Relaxed point defects in TmBiO3 (Ibca)

Each is one defect in a periodic cell, named by the atoms that it adds and removes. Nearby atoms may have rearranged, and its site needn't be the most stable one. Unless it was free, the lattice is the bulk crystal's, which may come from another functional.

Tm in place of one O atom (Bi16O47Tm17, charge +5), loosely relaxed in r2SCAN:
80
Lattice="0 10.6791 0 10.6837 0 0 0 0 -10.8995" pbc="T T T"
Bi 2.666 5.073 -10.868
Bi 10.658 8.005 -10.552
O 6.531 3.786 -9.806
O 1.62 6.62 -9.669
O 9.028 9.4 -9.664
O 6.515 7.065 -9.564
O 4.09 8.927 -9.619
O 9.678 1.606 -9.532
O 1.022 3.79 -9.528
O 9.45 6.555 -9.223
O 1.248 9.499 -9.231
O 6.521 1.096 -8.934
O 3.901 3.935 -8.731
Tm 8.306 2.713 -8.291
Tm 5.692 5.572 -8.274
Tm 0.307 5.415 -8.184
Tm 2.599 7.979 -8.2
Tm 8.07 7.987 -8.213
Tm 5.061 10.203 -8.225
Tm 10.304 10.606 -8.18
Tm 2.194 2.657 -8.136
Tm 5.331 2.604 -8.014
O 3.841 1.214 -7.663
O 4.087 6.551 -7.284
O 9.403 4.245 -7.199
O 6.652 9.385 -7.13
O 1.167 0.975 -6.997
O 6.637 3.843 -7.011
O 8.935 1.291 -6.868
O 7.059 6.571 -6.851
O 1.171 6.927 -6.88
O 9.494 9.052 -6.874
O 3.701 9.285 -6.691
O 1.51 3.964 -6.648
Bi 10.61 2.614 -5.666
Bi 5.372 7.94 -5.748
Bi 8.021 5.032 -5.553
Bi 2.705 0.297 -5.518
Bi 2.662 5.679 -5.488
Bi 8.024 10.353 -5.5
Bi 0.007 8.048 -5.131
Bi 5.323 2.649 -4.789
O 9.07 6.669 -4.239
O 1.74 9.5 -4.221
O 7 1.294 -4.133
O 3.691 4.092 -4.138
O 4.134 6.974 -4.064
O 6.502 9.079 -4.058
O 1.218 1.661 -4.046
O 9.573 3.76 -4.015
O 6.491 4.03 -3.679
O 1.286 6.559 -3.739
O 9.491 9.521 -3.708
O 4.214 1.385 -3.44
Tm 0.4 0.049 -2.766
Tm 8.103 2.671 -2.759
Tm 10.342 5.403 -2.772
Tm 2.688 8.028 -2.786
Tm 8.053 8.057 -2.796
Tm 2.615 2.764 -2.734
Tm 4.96 5.415 -2.745
Tm 5.767 10.65 -2.723
O 6.65 6.494 -1.836
O 9.416 1.12 -1.739
O 1.335 4.348 -1.656
O 4.07 9.575 -1.739
O 6.565 1.712 -1.429
O 4.274 3.796 -1.428
O 9.422 6.908 -1.403
O 1.32 9.209 -1.367
O 1.692 1.36 -1.29
O 9.013 4.085 -1.345
O 3.639 6.634 -1.311
O 7.079 9.454 -1.317
Bi -0.001 2.716 -0.409
Bi 5.342 8.012 -0.433
Bi 7.994 5.683 -0.178
Bi 5.212 2.508 -0.069
Bi 2.638 10.341 -0.115
Bi 8.076 0.309 -0.015

Tm in place of one O atom (Bi16O47Tm17, charge -1), loosely relaxed in r2SCAN:
80
Lattice="0 10.6791 0 10.6837 0 0 0 0 -10.8995" pbc="T T T"
Bi 2.727 5.01 -10.888
Bi 7.944 5.639 -10.861
Bi 8.044 0.32 -10.804
Bi 10.671 8.045 -10.542
O 1.667 6.62 -9.737
O 4.069 8.981 -9.59
O 9.597 1.574 -9.485
O 7.011 4.079 -9.496
O 6.582 6.986 -9.458
O 8.999 9.377 -9.547
O 1.157 3.795 -9.413
O 9.442 6.483 -9.225
O 6.651 0.968 -9.144
O 1.188 9.496 -9.126
O 3.727 1.322 -8.995
Tm 5.443 2.691 -8.649
O 4.013 4.224 -8.621
Tm 4.982 10.338 -8.27
Tm 8.367 2.846 -8.209
Tm 0.373 5.427 -8.162
Tm 2.587 8.025 -8.201
Tm 2.405 2.774 -8.059
Tm 5.75 5.583 -8.068
Tm 8.104 7.967 -8.101
Tm 10.317 10.64 -8.106
O 6.539 9.228 -7.385
O 9.514 4.255 -7.2
O 4.139 6.711 -7.231
O 1.187 1.191 -7.105
O 6.543 3.627 -7.04
O 1.106 7.035 -6.951
O 9 1.369 -6.761
O 9.532 9.072 -6.834
O 3.624 9.434 -6.812
O 1.526 4.106 -6.581
O 7.006 6.596 -6.575
Bi 5.33 8.049 -5.781
Bi 10.64 2.684 -5.692
Bi 7.615 10.675 -5.598
Bi 5.309 2.269 -5.519
Bi 2.689 0.331 -5.441
Bi 2.614 5.743 -5.4
Bi 7.959 4.948 -5.223
Bi 10.547 8.092 -5.071
O 1.658 9.401 -4.222
O 1.18 1.592 -4.087
O 3.432 4.234 -4.102
O 8.922 6.579 -4.105
O 4.155 6.996 -4.055
O 6.49 9.096 -4.005
O 9.605 3.8 -3.923
O 4.089 1.077 -3.704
O 7.496 1.056 -3.748
O 1.221 6.516 -3.686
O 6.766 4.332 -3.476
O 9.534 9.358 -3.514
Tm 2.702 2.658 -2.861
Tm 4.952 5.332 -2.832
Tm 2.65 7.987 -2.77
Tm 0.354 0.015 -2.743
Tm 5.791 0.013 -2.717
Tm 7.977 8.05 -2.719
Tm 8.089 2.72 -2.639
Tm 10.338 5.407 -2.62
O 6.516 6.569 -1.774
O 4.08 9.394 -1.783
O 9.557 1.24 -1.679
O 4.166 3.736 -1.61
O 1.329 4.276 -1.614
O 1.694 1.308 -1.385
O 6.651 1.645 -1.389
O 3.572 6.547 -1.351
O 9.458 6.975 -1.371
O 1.253 9.136 -1.405
O 9.148 4.06 -1.151
O 6.937 9.397 -1.206
Bi 4.815 2.082 -0.415
Bi 0.069 2.641 -0.366
Bi 5.328 7.949 -0.424
Bi 2.726 10.354 -0.156

Tm in place of one O atom (Bi16O47Tm17, charge -3), loosely relaxed in r2SCAN:
80
Lattice="0 10.6791 0 10.6837 0 0 0 0 -10.8995" pbc="T T T"
Bi 8.068 0.336 -10.865
Bi 3.228 5.216 -10.559
Bi 0.051 8.013 -10.528
O 1.747 6.588 -9.587
O 9.072 9.362 -9.633
O 9.587 1.581 -9.527
O 6.942 4.105 -9.49
O 6.679 7.091 -9.485
O 4.081 8.99 -9.547
O 6.625 1.02 -9.164
O 0.934 3.725 -9.247
O 9.508 6.519 -9.18
O 1.183 9.448 -9.09
O 3.721 1.333 -8.916
Tm 5.421 2.702 -8.552
O 3.951 4.193 -8.399
Tm 8.392 2.882 -8.275
Tm 5.018 10.351 -8.271
Tm 5.74 5.623 -8.177
Tm 2.608 8.041 -8.152
Tm 10.308 10.672 -8.167
Tm 0.359 5.424 -8.102
Tm 8.153 7.994 -8.125
Tm 2.32 2.755 -8.039
O 6.598 9.274 -7.391
O 4.164 6.722 -7.217
O 1.14 1.165 -7.098
O 9.46 4.285 -7.127
O 6.57 3.636 -7.013
O 1.132 7.052 -6.875
O 9.556 9.121 -6.865
O 8.938 1.38 -6.823
O 3.71 9.426 -6.758
O 7.042 6.61 -6.705
O 1.48 4.069 -6.493
Bi 5.38 8.042 -5.795
Bi 10.588 2.662 -5.679
Bi 7.602 0.016 -5.587
Bi 5.332 2.235 -5.466
Bi 2.712 0.35 -5.432
Bi 2.639 5.725 -5.418
Bi 7.899 4.952 -5.279
Bi 10.513 8.099 -5.059
O 1.623 9.414 -4.253
O 3.537 4.213 -4.178
O 1.177 1.56 -4.118
O 8.875 6.598 -4.136
O 4.153 7.022 -4.103
O 9.48 3.795 -3.999
O 6.475 9.078 -3.968
O 1.201 6.528 -3.756
O 4.117 1.028 -3.728
O 7.485 1.035 -3.694
O 6.726 4.315 -3.48
O 9.524 9.345 -3.451
Tm 2.663 2.723 -2.901
Tm 4.929 5.331 -2.843
Tm 2.638 7.999 -2.803
Tm 0.343 0.019 -2.735
Tm 10.31 5.381 -2.718
Tm 7.959 8.054 -2.658
Tm 8.036 2.741 -2.629
Tm 5.788 10.636 -2.635
O 1.133 3.997 -2.069
O 4.017 9.429 -1.818
O 9.585 1.297 -1.684
O 4.201 3.71 -1.676
O 6.548 6.478 -1.683
O 3.458 6.51 -1.506
O 1.748 1.272 -1.427
O 9.465 6.937 -1.369
O 1.229 9.139 -1.421
O 6.614 1.683 -1.344
O 9.13 4.075 -1.182
O 7.008 9.418 -1.216
Bi 0.185 2.747 -0.463
Bi 4.775 2.139 -0.366
Bi 5.188 7.691 -0.235
Bi 2.784 10.366 -0.237
Bi 7.996 5.664 -0.023

Tm in place of one O atom (Bi16O47Tm17, charge +2, atomic moments summing to 0.7 μB), loosely relaxed in r2SCAN:
80
Lattice="0 10.6791 0 10.6837 0 0 0 0 -10.8995" pbc="T T T"
Bi 2.693 5.017 -10.893
Bi 8.038 0.334 -10.806
Bi 7.955 5.631 -10.847
Bi 10.676 8.047 -10.541
O 1.664 6.619 -9.705
O 4.118 8.951 -9.614
O 8.991 9.412 -9.565
O 9.633 1.594 -9.473
O 1.065 3.788 -9.503
O 7.03 4.12 -9.362
O 6.523 7.07 -9.44
O 9.429 6.532 -9.184
O 6.702 1.01 -9.057
O 1.208 9.478 -9.115
O 3.825 1.302 -8.784
O 3.974 4.196 -8.591
Tm 5.451 2.713 -8.518
Tm 5.057 10.281 -8.294
Tm 2.32 2.744 -8.163
Tm 8.37 2.779 -8.162
Tm 0.354 5.429 -8.177
Tm 2.61 8.038 -8.208
Tm 5.743 5.601 -8.072
Tm 8.076 8.012 -8.126
Tm 10.341 10.636 -8.127
O 9.491 4.258 -7.16
O 4.108 6.677 -7.161
O 1.217 1.153 -7.078
O 6.657 9.424 -7.139
O 6.528 3.635 -6.854
O 1.156 6.999 -6.901
O 9.532 9.068 -6.816
O 3.704 9.439 -6.807
O 9.045 1.318 -6.707
O 1.551 4.076 -6.668
O 7.007 6.65 -6.638
Bi 10.665 2.681 -5.694
Bi 5.334 8.049 -5.722
Bi 2.707 0.344 -5.456
Bi 2.665 5.691 -5.491
Bi 8.019 5.014 -5.363
Bi 8.014 10.364 -5.421
Bi 10.655 8.005 -5.093
Bi 5.326 2.605 -5.014
O 1.705 9.417 -4.267
O 7.001 1.295 -4.155
O 3.636 4.055 -4.242
O 1.201 1.568 -4.096
O 8.974 6.623 -4.11
O 4.15 6.947 -4.052
O 9.55 3.784 -3.966
O 6.543 9.101 -3.98
O 6.59 4.161 -3.72
O 1.23 6.499 -3.716
O 9.453 9.479 -3.678
O 4.081 1.176 -3.619
Tm 0.366 0.006 -2.76
Tm 2.622 2.685 -2.8
Tm 4.958 5.351 -2.792
Tm 2.639 7.955 -2.775
Tm 8.059 2.686 -2.733
Tm 10.306 5.401 -2.661
Tm 8.011 8.021 -2.674
Tm 5.707 10.651 -2.698
O 9.467 1.214 -1.837
O 6.57 6.501 -1.815
O 4.056 9.401 -1.809
O 4.15 3.72 -1.591
O 1.298 4.268 -1.649
O 6.615 1.609 -1.484
O 1.62 1.314 -1.358
O 3.568 6.532 -1.356
O 9.475 6.96 -1.353
O 1.246 9.132 -1.432
O 9.003 4.067 -1.245
O 6.949 9.398 -1.188
Bi 4.862 2.097 -0.384
Bi 10.661 2.667 -0.422
Bi 5.33 7.938 -0.432
Bi 2.736 10.37 -0.199

Tm in place of one O atom (Bi16O47Tm17, charge +4, atomic moments summing to 0.8 μB), loosely relaxed in r2SCAN:
80
Lattice="0 10.6791 0 10.6837 0 0 0 0 -10.8995" pbc="T T T"
Bi 8.02 0.288 -10.853
Bi 10.659 8.015 -10.553
O 1.629 6.636 -9.654
O 4.094 8.989 -9.596
O 9.021 9.386 -9.619
O 9.62 1.578 -9.488
O 1.002 3.779 -9.507
O 6.514 7.072 -9.502
O 7.008 4.033 -9.418
O 9.437 6.53 -9.229
O 1.264 9.527 -9.233
O 6.661 1.029 -8.997
O 3.978 4.049 -8.943
Tm 5.423 2.633 -8.366
Tm 2.284 2.715 -8.165
Tm 8.387 2.753 -8.19
Tm 0.326 5.43 -8.179
Tm 5.747 5.579 -8.179
Tm 2.615 8.002 -8.206
Tm 8.093 7.98 -8.168
Tm 5.093 10.235 -8.207
Tm 10.335 10.624 -8.165
O 3.974 1.329 -7.683
O 4.07 6.543 -7.235
O 1.216 1.077 -7.084
O 9.423 4.306 -7.107
O 6.664 9.364 -7.123
O 6.467 3.663 -6.865
O 1.144 6.995 -6.895
O 9.536 9.057 -6.865
O 7.081 6.557 -6.78
O 9.059 1.32 -6.711
O 1.607 4.062 -6.737
O 3.738 9.308 -6.696
Bi 10.671 2.657 -5.699
Bi 5.375 7.952 -5.728
Bi 2.694 0.294 -5.486
Bi 7.991 5.001 -5.452
Bi 2.646 5.705 -5.497
Bi 8.03 10.338 -5.441
Bi 10.664 8.011 -5.109
Bi 5.307 2.631 -4.884
O 6.981 1.258 -4.177
O 3.629 4.07 -4.232
O 8.989 6.621 -4.219
O 1.721 9.455 -4.244
O 1.162 1.557 -4.091
O 4.111 6.99 -4.054
O 9.524 3.725 -4.023
O 6.501 9.078 -4.045
O 1.222 6.554 -3.681
O 9.452 9.497 -3.691
O 6.428 3.969 -3.63
O 4.106 1.259 -3.54
Tm 8.089 2.602 -2.786
Tm 2.573 2.705 -2.791
Tm 4.887 5.398 -2.788
Tm 2.648 8 -2.762
Tm 8.005 8.023 -2.751
Tm 0.37 0.009 -2.745
Tm 10.288 5.374 -2.745
Tm 5.699 10.634 -2.72
O 6.565 6.512 -1.867
O 9.439 1.143 -1.778
O 1.214 4.242 -1.711
O 4.042 9.517 -1.724
O 6.568 1.542 -1.493
O 4.018 3.774 -1.544
O 9.451 6.93 -1.41
O 1.649 1.326 -1.324
O 8.951 4.043 -1.312
O 3.588 6.594 -1.326
O 1.31 9.195 -1.342
O 6.999 9.385 -1.262
Bi 10.639 2.676 -0.424
Bi 5.662 3.081 -0.378
Bi 5.325 7.978 -0.43
Bi 7.993 5.694 -0.094
Bi 2.656 10.37 -0.122
Bi 2.598 5.022 -0.018

Tm in place of one O atom (Bi16O47Tm17, charge -2, atomic moments summing to 0.7 μB), loosely relaxed in r2SCAN:
80
Lattice="0 10.6791 0 10.6837 0 0 0 0 -10.8995" pbc="T T T"
Bi 8.076 0.318 -10.877
Bi 3.261 5.206 -10.557
Bi 0.068 8.006 -10.529
O 1.778 6.563 -9.576
O 4.073 8.961 -9.562
O 9.086 9.341 -9.642
O 9.598 1.559 -9.545
O 6.656 7.119 -9.486
O 6.939 4.089 -9.415
O 0.904 3.697 -9.292
O 6.631 0.981 -9.207
O 9.509 6.497 -9.196
O 1.185 9.428 -9.073
O 3.782 1.3 -8.766
Tm 5.468 2.652 -8.436
Tm 8.438 2.889 -8.289
O 3.987 4.134 -8.342
Tm 5.058 10.289 -8.291
Tm 5.729 5.622 -8.194
Tm 10.31 10.658 -8.171
Tm 2.304 2.739 -8.08
Tm 0.375 5.417 -8.126
Tm 2.602 8.028 -8.138
Tm 8.169 7.965 -8.138
O 6.644 9.267 -7.346
O 4.148 6.693 -7.18
O 1.147 1.148 -7.093
O 9.487 4.283 -7.13
O 6.619 3.603 -6.902
O 1.119 7.036 -6.872
O 8.943 1.369 -6.844
O 9.508 9.139 -6.846
O 7.04 6.597 -6.739
O 3.755 9.405 -6.745
O 1.495 4.046 -6.527
Bi 5.368 8.018 -5.767
Bi 10.603 2.653 -5.678
Bi 7.611 10.652 -5.666
Bi 2.724 0.36 -5.438
Bi 2.627 5.714 -5.43
Bi 7.948 4.991 -5.34
Bi 5.398 2.328 -5.236
Bi 10.52 8.119 -5.056
O 1.661 9.45 -4.252
O 3.568 4.169 -4.214
O 1.214 1.57 -4.127
O 8.908 6.65 -4.137
O 4.138 7.013 -4.095
O 9.493 3.799 -4
O 6.476 9.126 -3.965
O 7.115 1.28 -3.915
O 4.095 1.064 -3.693
O 1.187 6.549 -3.75
O 6.702 4.312 -3.587
O 9.512 9.391 -3.46
Tm 2.659 2.738 -2.862
Tm 4.939 5.328 -2.849
Tm 2.624 7.99 -2.799
Tm 0.366 0.034 -2.743
Tm 8.027 2.767 -2.655
Tm 10.298 5.4 -2.722
Tm 7.958 8.074 -2.667
Tm 5.723 10.625 -2.611
O 1.135 4.034 -2.044
O 9.541 1.323 -1.816
O 3.993 9.436 -1.804
O 4.255 3.682 -1.673
O 6.552 6.469 -1.714
O 3.449 6.487 -1.503
O 1.725 1.29 -1.398
O 6.629 1.663 -1.352
O 9.435 6.947 -1.35
O 1.221 9.146 -1.416
O 9.076 4.101 -1.213
O 6.975 9.411 -1.211
Bi 0.145 2.761 -0.489
Bi 4.821 2.141 -0.31
Bi 5.188 7.687 -0.252
Bi 2.774 10.372 -0.221
Bi 7.986 5.673 -0.031

Bi in place of one O atom (Bi17O47Tm16, charge +1), relaxed in r2SCAN:
80
Lattice="0 10.6791 0 10.6837 0 0 0 0 -10.8995" pbc="T T T"
Bi 7.995 0.263 -10.891
Bi 8.051 5.707 -10.879
Bi 5.36 2.628 -10.622
Bi 0.042 7.989 -10.56
O 3.728 1.325 -9.703
O 9.199 9.363 -9.722
Bi 3.738 5.124 -9.63
O 9.484 1.578 -9.527
O 7.062 4.152 -9.504
O 6.722 7.156 -9.48
O 0.967 3.652 -9.441
O 4.238 9.085 -9.409
O 1.978 6.461 -9.274
O 6.602 1.227 -9.16
O 9.568 6.552 -9.124
O 1.315 9.476 -9.065
Tm 5.036 0.023 -8.164
Tm 10.356 0.006 -8.188
Tm 2.51 2.52 -8.197
Tm 8.032 2.682 -8.17
Tm 8.176 8.11 -8.151
Tm 0.406 5.302 -8.109
Tm 2.72 8.091 -8.055
Tm 6.113 5.521 -8.014
O 1.21 1.158 -7.211
O 4.226 6.413 -7.194
O 6.707 9.587 -7.217
O 9.452 4.164 -7.121
O 4.096 1.609 -6.914
O 6.542 3.731 -6.816
O 1.725 4.009 -6.765
O 9.619 9.163 -6.847
O 9.039 1.32 -6.705
O 7.325 6.69 -6.735
O 1.239 6.986 -6.746
O 3.83 9.366 -6.61
Bi 0.001 2.664 -5.767
Bi 5.432 8.019 -5.763
Bi 2.721 5.635 -5.459
Bi 2.663 0.325 -5.434
Bi 8.036 4.935 -5.356
Bi 8.049 10.374 -5.409
Bi 5.354 2.623 -5.107
Bi 10.649 7.954 -5.077
O 1.548 9.363 -4.267
O 3.73 3.966 -4.2
O 7.027 1.24 -4.058
O 4.202 6.982 -4.134
O 1.178 1.52 -4.042
O 9.461 3.666 -4.013
O 8.894 6.552 -4.035
O 6.467 9.076 -4.02
O 4.095 1.05 -3.754
O 6.574 4.077 -3.663
O 1.203 6.502 -3.683
O 9.37 9.461 -3.631
Tm 2.676 8.078 -2.855
Tm 2.731 2.549 -2.72
Tm 7.99 2.647 -2.679
Tm 4.948 5.252 -2.723
Tm 10.203 5.353 -2.743
Tm 7.939 7.998 -2.671
Tm 0.315 10.648 -2.72
Tm 5.682 10.608 -2.685
O 1.186 3.951 -2.119
O 4.033 9.488 -1.762
O 9.356 1.1 -1.707
O 6.541 6.429 -1.68
O 3.479 6.534 -1.6
O 4.246 3.589 -1.477
O 1.169 9.075 -1.449
O 1.672 1.215 -1.269
O 6.444 1.569 -1.304
O 9.023 4.06 -1.264
O 9.446 7.065 -1.346
O 6.884 9.307 -1.2
Bi 1.859 5.478 -0.695
Bi 10.669 2.609 -0.316
Bi 5.297 7.857 -0.204
Bi 2.692 10.301 -0.049

Bi in place of one O atom (Bi17O47Tm16, charge +3), relaxed in r2SCAN:
80
Lattice="0 10.6791 0 10.6837 0 0 0 0 -10.8995" pbc="T T T"
Bi 8.026 0.328 -10.874
Bi 2.728 10.3 -10.895
Bi 5.438 2.724 -10.597
Bi 10.657 8.15 -10.604
O 1.641 6.805 -9.81
O 3.811 1.267 -9.749
O 9.522 1.619 -9.562
O 7.062 4.102 -9.618
O 4.203 9.064 -9.465
O 8.901 9.497 -9.513
O 1.298 3.859 -9.422
O 6.503 6.983 -9.443
O 6.651 1.144 -9.239
O 4.154 4.229 -9.186
O 9.406 6.655 -9.218
O 1.245 9.56 -9.051
Tm 2.885 2.62 -8.455
Tm 0.362 5.593 -8.456
Tm 10.256 0.04 -8.19
Tm 8.049 2.669 -8.241
Tm 5.743 5.357 -8.175
Tm 7.993 8.021 -8.178
Tm 2.675 8.061 -8.179
Tm 5.019 10.671 -8.212
O 1.195 1.472 -7.5
O 9.619 4.143 -7.502
O 4.098 6.523 -7.157
O 6.586 9.509 -7.201
O 4.201 1.641 -6.959
O 6.591 3.746 -6.871
O 1.225 6.855 -6.942
O 8.84 1.206 -6.832
O 9.476 9.072 -6.795
O 7.032 6.625 -6.674
O 3.699 9.427 -6.717
Bi 0.617 3.268 -6.49
Bi 5.316 7.993 -5.829
Bi 8.045 5.039 -5.468
Bi 7.916 10.22 -5.545
Bi 2.711 0.341 -5.443
Bi 2.703 5.718 -5.393
Bi 5.395 2.681 -5.183
Bi 10.676 8.026 -5.044
Bi 9.844 1.778 -4.664
O 3.703 4.022 -4.186
O 9.056 6.605 -4.156
O 4.088 6.898 -4.157
O 7.033 1.39 -4.135
O 1.754 9.451 -4.144
O 6.515 9.028 -4.009
O 1.244 1.596 -3.94
O 9.446 3.737 -3.887
O 4.082 1.06 -3.832
O 6.634 4.307 -3.824
O 1.299 6.519 -3.718
O 9.557 9.389 -3.593
Tm 4.978 5.361 -2.77
Tm 2.748 2.652 -2.696
Tm 10.358 5.371 -2.678
Tm 2.721 8.033 -2.733
Tm 8.035 7.999 -2.713
Tm 5.74 10.657 -2.744
Tm 7.836 2.815 -2.568
Tm 0.48 10.594 -2.619
O 9.529 1.352 -1.903
O 1.319 4.158 -1.793
O 6.603 6.499 -1.781
O 4.122 9.514 -1.751
O 6.444 1.613 -1.414
O 4.24 3.76 -1.442
O 3.723 6.628 -1.374
O 9.582 6.959 -1.396
O 1.262 8.998 -1.402
O 7.015 9.374 -1.265
O 1.739 1.261 -1.242
O 9.029 4.101 -1.208
Bi 0.009 2.665 -0.396
Bi 5.376 8.007 -0.363
Bi 2.712 5.053 -0.086
Bi 8.009 5.734 -0.004

Bi in place of one O atom (Bi17O47Tm16, charge +5), loosely relaxed in r2SCAN:
80
Lattice="0 10.6791 0 10.6837 0 0 0 0 -10.8995" pbc="T T T"
Bi 2.669 5.123 -10.898
Bi 5.328 2.616 -10.786
Bi 10.636 7.985 -10.614
O 6.795 3.981 -9.898
O 1.556 6.622 -9.667
O 4.026 8.776 -9.673
O 9.031 9.37 -9.648
O 9.655 1.632 -9.486
O 1.01 3.814 -9.546
O 6.499 6.983 -9.55
O 9.399 6.475 -9.261
O 1.224 9.519 -9.271
O 3.608 1.078 -8.983
O 6.455 1.316 -8.737
O 4.037 3.822 -8.574
Tm 4.982 10.138 -8.41
Tm 2.131 2.571 -8.294
Tm 8.168 2.737 -8.268
Tm 5.666 5.455 -8.256
Tm 0.269 5.392 -8.173
Tm 8.037 7.927 -8.225
Tm 2.552 7.974 -8.205
Tm 10.289 10.599 -8.176
Bi 5.027 2.293 -7.498
O 4.057 6.56 -7.302
O 6.619 9.356 -7.278
O 6.538 3.753 -7.076
O 9.324 4.292 -7.096
O 1.221 0.963 -6.998
O 1.138 6.908 -6.876
O 9.479 9.014 -6.881
O 8.982 1.312 -6.843
O 7.01 6.529 -6.796
O 3.67 9.439 -6.837
O 1.489 3.925 -6.739
Bi 5.337 7.973 -5.83
Bi 10.599 2.634 -5.687
Bi 7.997 5.03 -5.464
Bi 2.665 5.633 -5.486
Bi 7.994 10.348 -5.522
Bi 2.659 0.352 -5.411
Bi 0.002 8.033 -5.184
Bi 5.404 2.697 -4.475
O 9.076 6.624 -4.343
O 1.773 9.513 -4.251
O 4.131 6.93 -4.126
O 6.516 9.065 -4.114
O 7.098 1.258 -4.043
O 1.25 1.62 -4.03
O 9.549 3.743 -3.991
O 3.643 4.097 -4.047
O 1.299 6.527 -3.787
O 9.461 9.563 -3.798
O 4.216 1.358 -3.301
O 6.542 4.038 -3.308
Tm 10.379 5.393 -2.757
Tm 2.699 8.032 -2.814
Tm 8.059 8.033 -2.845
Tm 0.379 0.008 -2.735
Tm 4.92 5.423 -2.698
Tm 5.811 10.609 -2.694
Tm 8.128 2.643 -2.642
Tm 2.628 2.743 -2.626
O 6.607 6.576 -1.901
O 4.148 9.456 -1.827
O 9.399 1.009 -1.618
O 1.369 4.399 -1.595
O 9.488 6.95 -1.526
O 1.272 9.135 -1.44
O 7.181 9.432 -1.355
O 1.638 1.327 -1.257
O 6.578 1.639 -1.344
O 4.219 3.811 -1.335
O 9.093 4.081 -1.29
O 3.612 6.647 -1.313
Bi 5.365 7.981 -0.476
Bi 10.664 2.694 -0.333
Bi 7.974 5.685 -0.154
Bi 2.625 10.302 -0.071
Bi 8.063 0.26 -0.03

Bi in place of one O atom (Bi17O47Tm16, charge -1), loosely relaxed in r2SCAN:
80
Lattice="0 10.6791 0 10.6837 0 0 0 0 -10.8995" pbc="T T T"
Bi 7.887 0.403 -10.813
Bi 8.099 5.687 -10.838
Bi 10.588 8.166 -10.587
Bi 5.165 2.817 -10.527
O 1.413 6.859 -9.747
O 3.578 1.367 -9.644
O 9.414 1.66 -9.512
O 7.102 4.188 -9.493
O 4.282 9.115 -9.489
O 8.897 9.571 -9.479
O 0.838 3.674 -9.433
O 6.729 7.132 -9.449
Bi 3.668 5.045 -9.157
O 1.272 9.617 -9.185
O 6.496 1.325 -9.095
O 9.43 6.615 -9.051
Tm 2.703 8.031 -8.255
Tm 10.258 0.048 -8.178
Tm 4.936 0.085 -8.181
Tm 2.362 2.53 -8.16
Tm 0.339 5.36 -8.158
Tm 7.987 2.712 -8.146
Tm 8.1 8.173 -8.089
Tm 6.177 5.587 -7.986
O 1.14 1.123 -7.118
O 9.365 4.267 -7.087
O 4.374 6.67 -7.058
O 6.605 9.688 -7.128
O 4.011 1.665 -6.894
O 1.324 6.94 -6.891
O 8.938 1.284 -6.763
O 6.532 3.786 -6.782
O 9.665 9.116 -6.818
O 3.616 9.436 -6.842
O 1.493 3.949 -6.628
O 7.145 6.881 -6.543
Bi 5.327 8.146 -5.752
Bi 10.592 2.651 -5.716
Bi 2.649 0.307 -5.481
Bi 2.748 5.607 -5.515
Bi 8.054 10.337 -5.378
Bi 8.009 5.003 -5.29
Bi 5.357 2.61 -5.119
Bi 0.019 7.94 -5.086
O 3.746 3.943 -4.232
O 1.645 9.304 -4.23
O 7.088 1.233 -4.132
O 1.135 1.488 -4.077
O 9.038 6.568 -4.051
O 4.225 6.877 -4.105
O 9.411 3.731 -4.004
O 6.657 9.066 -3.931
O 4.144 1.048 -3.759
O 1.336 6.381 -3.76
O 6.554 4.038 -3.62
O 9.521 9.359 -3.628
Tm 2.698 2.535 -2.781
Tm 2.738 7.989 -2.816
Tm 7.98 2.604 -2.652
Tm 4.961 5.27 -2.733
Tm 10.335 5.286 -2.723
Tm 0.388 10.602 -2.715
Tm 5.751 10.618 -2.689
Tm 8.045 7.969 -2.646
O 1.099 3.782 -2.092
O 4.14 9.411 -1.821
O 9.406 1.057 -1.745
O 6.617 6.421 -1.728
O 3.994 3.749 -1.478
O 1.762 1.127 -1.367
O 6.456 1.586 -1.44
O 3.66 6.598 -1.437
O 9.606 6.886 -1.375
O 1.265 8.97 -1.434
O 9.063 3.978 -1.204
O 6.992 9.298 -1.152
Bi 2.133 5.354 -0.545
Bi 10.68 2.574 -0.38
Bi 5.374 7.903 -0.273
Bi 2.731 10.291 -0.076
